Computed properties of In2ZrN2S2 (P-6m2)

In2ZrN2S2 was derived from Y2ZrN2S2 (P-6m2; itself a randomly generated crystal) by replacing Y by Lu, then replacing Lu by In.

Method
The geometry is from PBE (VASP, 520 eV cutoff) under symmetry constraints. Values from the machine-learned potential PET-OMAD-S follow a separate relaxation.

Computing times, on virtual CPUs of a shared server
Method | k-points | One run
PBE (VASP) | 8×8×2 | 67 s on 1 CPU
r2SCAN (VASP) | 8×8×2 | 6 min on 1 CPU
HSE06 (VASP) | 5×5×1 | 5 min on 2 CPUs
PET-OMAD-S | n/a | under 1 s on 1 CPU
One run is the wall time to compute the 7-atom cell from scratch, at fixed geometry with those k-points, plus any analysis of its bands, orbitals and charges, which differs between methods.

A machine-learned potential finds that this structure, once disturbed, distorts and gains at least 184 meV per atom. The formation energy's elemental references include the S8 molecule.

Properties
Property | Method and value
Formation energy (eV/atom) | PBE gives −0.369, PET-OMAD-S gives −0.467
Volume per atom (Å³) | PBE gives 18.20, PET-OMAD-S gives 17.49
Highest TO phonon at Γ (cm⁻¹) | PBE gives 582, PET-OMAD-S gives 620

It has no band gap in PBE.

Stability
At 0 K, PBE finds it unstable, with imaginary vibration at the zone centre (down to 220i cm⁻¹).

Structure
data_In2ZrN2S2
_symmetry_space_group_name_H-M 'P-6m2'
_symmetry_Int_Tables_number 187
_cell_length_a 3.586
_cell_length_b 3.586
_cell_length_c 11.44
_cell_angle_alpha 90
_cell_angle_beta 90
_cell_angle_gamma 120
loop_
_atom_site_label
_atom_site_fract_x
_atom_site_fract_y
_atom_site_fract_z
N1 0.6667 0.3333 0
N2 0.3333 0.6667 0.5
S1 0.6667 0.3333 0.2679
In1 0 0 0.1286
Zr1 0.6667 0.3333 0.5

Zr has 3 N at 2.07 and 2 S at 2.65 Å.